Relaxed point defects in ScS2Cu (P3m1)

Each is one defect in a periodic cell, named by the atoms that it adds and removes. Nearby atoms may have rearranged, and its site needn't be the most stable one. Unless it was free, the lattice is the bulk crystal's, which may come from another functional.

One S vacancy (Cu18S35Sc18), relaxed in r2SCAN:
71
Lattice="-11.2026 0 0 5.6013 -9.7018 0 -16.8039 9.7018 11.996" pbc="T T T"
Sc 0 -6.477 0.031
Sc -9.327 -3.229 0.031
Sc -1.875 -3.229 0.031
S -1.938 -7.569 1.543
S 1.938 -7.569 1.543
S -7.413 -4.361 1.543
S -3.79 -4.361 1.543
S -5.601 -1.078 1.522
S -9.35 -1.005 1.543
S -1.852 -1.005 1.543
S 0 -4.312 1.566
Cu -5.601 -6.091 2.289
Cu -7.501 -2.175 2.337
Cu -3.702 -2.175 2.337
Cu -5.601 1.115 2.337
Cu -12.462 1.429 2.289
Cu -9.943 1.429 2.289
Cu -9.315 -5.402 2.368
Cu -1.888 -5.402 2.368
Cu -11.203 -2.132 2.368
S -9.338 -5.389 4.629
S -5.601 -5.42 4.561
S -1.865 -5.389 4.629
S -11.203 -2.158 4.629
S -7.476 -2.161 4.607
S -3.726 -2.161 4.607
S -13.043 1.093 4.561
S -9.362 1.093 4.561
S -5.601 1.087 4.607
Sc -5.601 -3.253 5.928
Sc -14.92 0.01 5.928
Sc -11.203 0.018 5.947
Sc -7.485 0.01 5.928
Sc -13.054 3.225 5.947
Sc -9.351 3.225 5.947
Sc -13.07 -3.234 5.97
Sc -9.335 -3.234 5.97
Sc -16.804 3.234 5.97
S -16.804 -1.078 7.487
S -13.071 -1.069 7.514
S -9.334 -1.069 7.514
S -18.678 2.15 7.514
S -14.93 2.15 7.514
S -11.203 2.156 7.518
S -20.547 5.387 7.514
S -16.804 5.39 7.529
S -13.061 5.387 7.514
Cu -14.942 -2.153 8.361
Cu -7.463 -2.153 8.361
Cu -11.203 -2.149 8.362
Cu -16.804 1.072 8.361
Cu -13.065 1.081 8.379
Cu -9.34 1.081 8.379
Cu -18.677 4.308 8.362
Cu -14.931 4.308 8.362
Cu -11.203 4.307 8.379
S -20.569 1.096 10.647
S -16.804 1.092 10.631
S -13.039 1.096 10.647
S -22.405 4.276 10.647
S -18.635 4.333 10.631
S -14.973 4.333 10.631
S -24.284 7.539 10.631
S -20.526 7.539 10.631
S -16.804 7.504 10.631
Sc -20.468 3.274 11.941
Sc -13.14 3.274 11.941
Sc -16.804 9.621 11.941
Sc -18.676 0.003 11.967
Sc -14.932 0.003 11.967
Sc -22.405 6.462 11.967
